Crystal record: Ba5Cd (C2/m)

Ba5Cd was derived from Ba5Mg (C2/m; itself a constructed crystal) by replacing Mg by Cd.

Our DFT code relaxed the cell in r2SCAN, with our DFT code's soft PAW datasets, plane waves to 500 eV, Gaussian smearing of 0.1 eV. A copy was also relaxed with the hybrid HSE06 (our DFT code), PBEsol (our DFT code) and the machine-learned potential PET-OMat-S.

Computing times, on virtual CPUs of a shared AMD EPYC server
Method | k-points | One run
r2SCAN (our DFT code) | 9×9×4 | 2 min on 1 CPU
PBEsol (our DFT code) | 9×9×4 | 1.9 min on 1 CPU
HSE06 (our DFT code) | 7×7×3 | 63 s on 6 CPUs
PET-OMat-S | n/a | under 1 s on 1 CPU
One run is the wall time to compute the 6-atom cell from scratch, at fixed geometry with those k-points, plus any analysis of its bands, orbitals and charges, which differs between methods.

HSE06 tends to make a metal's bands too wide and its moments too large, so a GGA is often nearer to measurement. The density of states is a broadened average over interpolated bands, and can be 20% or more from the value at the Fermi level itself.

The crystal is monoclinic (C2/m). Its primitive cell in POSCAR format:
Ba5Cd
1.0
7.6689 -2.1904 -0.1782
7.6689 2.1904 -0.1782
-4.249 0 10.1156
Cd Ba
1 5
Direct
0 0 0.5
0 0 0
0.3359 0.3359 0.2258
0.6641 0.6641 0.7742
0.3736 0.3736 0.6258
0.6264 0.6264 0.3742

At 0 K, PBEsol finds no imaginary vibration at the zone centre.

Property | r2SCAN | HSE06 | PBEsol | PET-OMat-S
Formation energy (eV/atom) | −0.096 | −0.084 | −0.091 | −0.095
Volume per atom (Å³) | 56.09 | 57.39 | 50.22 | 55.31
Bulk modulus (GPa) | 10 | 10 | 11 | 10
Density of states at E_F (states/eV per atom) | 1.24 | 1.13 | 1.29 | n/a
Shear modulus (GPa) | 7 | 7 | 8 | 6
Debye temperature from elasticity (K) | 112 | 115 | 121 | 106
Highest phonon at Γ (cm⁻¹) | n/a | 88 | 92 | 82

It has no band gap in r2SCAN. It has none in HSE06 either. Local-orbital PBEsol in the program SIESTA has no result, as it relaxes the crystal to another structure.